Relaxed crystal structures

ZrSnN2 (R-3m), relaxed in r2SCAN:
{"group": "R-3m", "cell": {"a": 3.309, "c": 18.015}, "sites": [["Sn", "3a", 0, 0, 0], ["Zr", "3b", 0, 0, 0.5], ["N", "6c", 0, 0, 0.2316]]}

HfZrN2S (P3m1), relaxed in r2SCAN:
{"group": "P3m1", "cell": {"a": 3.598, "c": 6.429}, "sites": [["Zr", "1b", "1/3", "2/3", 0.297], ["Hf", "1c", "2/3", "1/3", 0.7044], ["N", "1b", "1/3", "2/3", 0.6375], ["N", "1c", "2/3", "1/3", 0.3691], ["S", "1a", 0, 0, 0.0003]]}

ThZrN2S (P3m1), relaxed in r2SCAN:
{"group": "P3m1", "cell": {"a": 3.849, "c": 6.636}, "sites": [["Zr", "1b", "1/3", "2/3", 0.278], ["Th", "1c", "2/3", "1/3", 0.6927], ["N", "1b", "1/3", "2/3", 0.5944], ["N", "1c", "2/3", "1/3", 0.3331], ["S", "1a", 0, 0, -0.0079]]}
